Relaxed surfaces of La3PdCl3 (I4132)

Miller indices refer to the conventional cell with roughly a = 11.9 Å. A slab's termination, or an adsorbate's site, needn't be the most stable one. Unless it was free, the lattice is the bulk crystal's, which may come from another functional.

A (110) slab with C added as an adsorbate (1 C, 12 Cl, 12 La and 4 Pd atoms), relaxed in RPBE with the first 18 atoms held:
29
Lattice="10.6949 0 0 -3.565 10.0833 0 0 0 24.4376" pbc="T T F"
Cl 3.659 3.558 6.183
Cl 6.05 8.549 6.606
La 4.504 6.133 6.857
Cl 2.724 7.563 8.618
Cl -0.984 10.054 8.73
Pd 6.059 5.157 8.944
La 7.776 7.469 8.888
Cl 9.804 2.428 8.964
La 4.465 2.793 8.971
La 4.581 10.08 9.002
La 7.828 3.68 10.831
Cl -0.85 6.335 10.774
La 0.962 9.057 10.815
Pd 6.22 1.301 10.876
La 0.86 1.045 11.107
La 4.653 6.447 11.123
Pd 6.283 8.818 11.062
Cl 2.691 3.832 11.164
Cl 9.735 2.529 12.943
La 8.097 0.088 12.969
C 0.263 8.432 13.03
Pd 2.835 0.325 13.091
La 4.524 2.35 13.069
Cl 6.327 4.929 13.14
La -1.956 7.629 13.147
Cl 3.846 7.567 14.228
La 1.205 8.438 15.037
Cl 6.066 1.017 15.216
Cl -1.149 7.106 15.89

A (110) slab with C added as an adsorbate (1 C, 12 Cl, 12 La and 4 Pd atoms), relaxed in RPBE with the first 18 atoms held:
29
Lattice="10.6949 0 0 -3.565 10.0833 0 0 0 24.4376" pbc="T T F"
Cl 3.659 3.558 6.183
Cl 6.05 8.549 6.606
La 4.504 6.133 6.857
Cl 2.724 7.563 8.618
Cl -0.984 10.054 8.73
Pd 6.059 5.157 8.944
La 7.776 7.469 8.888
Cl 9.804 2.428 8.964
La 4.465 2.793 8.971
La 4.581 10.08 9.002
La 7.828 3.68 10.831
Cl -0.85 6.335 10.774
La 0.962 9.057 10.815
Pd 6.22 1.301 10.876
La 0.86 1.045 11.107
La 4.653 6.447 11.123
Pd 6.283 8.818 11.062
Cl 2.691 3.832 11.164
C 6.946 6.133 10.858
La 7.979 7.122 12.786
La 7.959 0.077 12.927
Cl 9.678 2.46 12.958
Pd -0.914 9.936 12.956
La 4.465 2.373 13.073
Cl 2.482 7.735 13.186
Cl 5.422 5.076 13.8
La 0.438 8.812 14.904
Cl 5.915 0.91 15.256
Cl -1.359 6.79 15.528

A (110) slab with C added as an adsorbate (1 C, 12 Cl, 12 La and 4 Pd atoms), relaxed in RPBE with the first 18 atoms held:
29
Lattice="10.6949 0 0 -3.565 10.0833 0 0 0 24.4376" pbc="T T F"
Cl 3.659 3.558 6.183
Cl 6.05 8.549 6.606
La 4.504 6.133 6.857
Cl 2.724 7.563 8.618
Cl -0.984 10.054 8.73
Pd 6.059 5.157 8.944
La 7.776 7.469 8.888
Cl 9.804 2.428 8.964
La 4.465 2.793 8.971
La 4.581 10.08 9.002
La 7.828 3.68 10.831
Cl -0.85 6.335 10.774
La 0.962 9.057 10.815
Pd 6.22 1.301 10.876
La 0.86 1.045 11.107
La 4.653 6.447 11.123
Pd 6.283 8.818 11.062
Cl 2.691 3.832 11.164
Cl 2.118 6.808 12.747
C 5.477 0.151 12.927
Pd -0.818 9.988 12.919
La 4.502 2.309 13.038
Cl 9.763 2.585 12.953
La -2.43 7.658 12.981
La 7.978 0.204 13.099
Cl 6.289 4.96 13.214
La 1.254 8.724 14.649
Cl -1.034 7.031 15.432
Cl 3.849 9.158 15.728

A (110) slab (12 Cl, 12 La and 4 Pd atoms), relaxed in RPBE with the first 18 atoms held:
28
Lattice="10.6949 0 0 -3.565 10.0833 0 0 0 24.4376" pbc="T T F"
Cl 3.659 3.558 6.183
Cl 6.05 8.549 6.606
La 4.504 6.133 6.857
Cl 2.724 7.563 8.618
Cl -0.984 10.054 8.73
Pd 6.059 5.157 8.944
La 7.776 7.469 8.888
Cl 9.804 2.428 8.964
La 4.465 2.793 8.971
La 4.581 10.08 9.002
La 7.828 3.68 10.831
Cl -0.85 6.335 10.774
La 0.962 9.057 10.815
Pd 6.22 1.301 10.876
La 0.86 1.045 11.107
La 4.653 6.447 11.123
Pd 6.283 8.818 11.062
Cl 2.691 3.832 11.164
La 7.975 0.117 12.937
Cl 9.717 2.491 12.973
La -2.426 7.66 12.968
Pd -0.724 9.952 12.99
La 4.453 2.261 13.051
Cl 6.244 4.948 13.209
Cl 2.658 7.608 13.322
La 0.713 8.812 15.077
Cl 6.038 0.992 15.332
Cl -1.435 7.164 15.76
